Relaxed structures from a DFT study of the aqueous cleavage of the Ga-O bond of Ga(OH)2(H2O)-OSn(OH)3 (a cluster model of an oxide of In, Ga, Zn or Sn, such as IGZO or ITO) by H2O2 (keeping its O-O bond); 3 further explicit waters

They can include metastable forms and fragments. Learned potentials proposed many of the starting structures.

The reactants' complex (1 Ga, 15 H, 12 O and 1 Sn atoms, singlet), relaxed in B3LYP-D4 in a continuum of water:
29
pbc="F F F"
O 2.528 -2.234 -0.712
Sn 0.69 -1.45 -0.318
O -0.418 -3.046 -0.919
O 0.459 -0.871 -2.455
O -1.181 -0.431 0.032
Ga -1.63 1.374 0.343
O -3.4 1.632 0.02
O -0.348 2.381 -0.49
O 0.667 -1.881 1.705
O 0.712 0.287 3.053
O 1.866 0.959 2.503
O -1.316 1.603 2.26
O 1.513 0.42 -0.064
O -0.448 1.506 -3.032
H 2.439 -3.121 -1.096
H -0.472 -3.696 -0.201
H -0.084 -1.502 -2.956
H 0.108 0.056 -2.68
H 0.486 1.867 -0.366
H 0.706 -0.627 2.577
H 1.412 -2.457 1.938
H -1.919 -1.059 0.083
H -3.646 2.568 0.074
H -2.078 1.402 2.83
H -0.509 1.065 2.617
H 2.364 0.48 -0.525
H 1.757 0.816 1.511
H -0.432 1.956 -2.142
H 0.173 2.002 -3.588

The products' complex (1 Ga, 15 H, 12 O and 1 Sn atoms, singlet), relaxed in B3LYP-D4 in a continuum of water:
29
pbc="F F F"
O -1.671 -1.896 0.443
Sn -0.097 -1.625 1.664
O -0.254 -1.483 3.651
O 0.454 -3.574 1.523
O 1.564 -0.823 0.832
Ga 0.03 1.774 -1.516
O -0.057 2.124 -3.308
O 0.592 3.064 -0.331
O 1.263 0.282 -1.479
O -1.564 1.126 -0.723
O -2.039 -0.049 -1.441
O -0.057 -1.462 -2.954
O -0.864 0.397 1.713
O 0.878 2.274 2.2
H -1.698 -2.805 0.103
H -0.002 -2.324 4.067
H 1.197 -3.774 2.116
H -0.662 2.855 -3.503
H 1.255 3.659 -0.713
H 0.916 -0.446 -2.078
H 1.39 -0.14 -0.558
H -0.88 -1.022 -2.651
H -1.933 -0.769 -0.752
H -0.008 -1.284 -3.906
H 2.254 -1.501 0.731
H -0.191 1.098 1.997
H -1.195 0.699 0.811
H 0.548 2.973 2.784
H 0.831 2.652 1.278

An intermediate (1 Ga, 15 H, 12 O and 1 Sn atoms, singlet), relaxed in B3LYP-D4 in a continuum of water:
29
pbc="F F F"
O 0.931 -1.686 1.79
Sn -0.617 -0.925 0.708
O -1.375 -2.654 -0.059
O 0.777 -0.854 -1.009
O 0.17 1.004 1.158
Ga 1.781 1.9 0.64
O 2.471 2.902 2.003
O 1.292 2.858 -0.858
O -1.955 0.23 -0.592
O 2.8 0.39 0.101
O 3.187 -0.343 1.303
O -3.455 -1.744 -1.536
O -2.045 -0.695 2.109
O -0.223 1.257 -2.335
H 1.02 -2.642 1.648
H -0.728 -3.091 -0.635
H 1.662 -0.494 -0.682
H 0.481 -0.199 -1.696
H 2.031 3.331 -1.27
H -2.624 -0.378 -1.028
H -1.465 0.707 -1.318
H -0.446 1.535 1.687
H 2.83 2.34 2.706
H -2.795 -2.28 -1.023
H -4.301 -1.868 -1.078
H -1.801 -1.164 2.923
H 2.372 -0.895 1.499
H -0.327 1.511 -3.264
H 0.354 1.946 -1.892
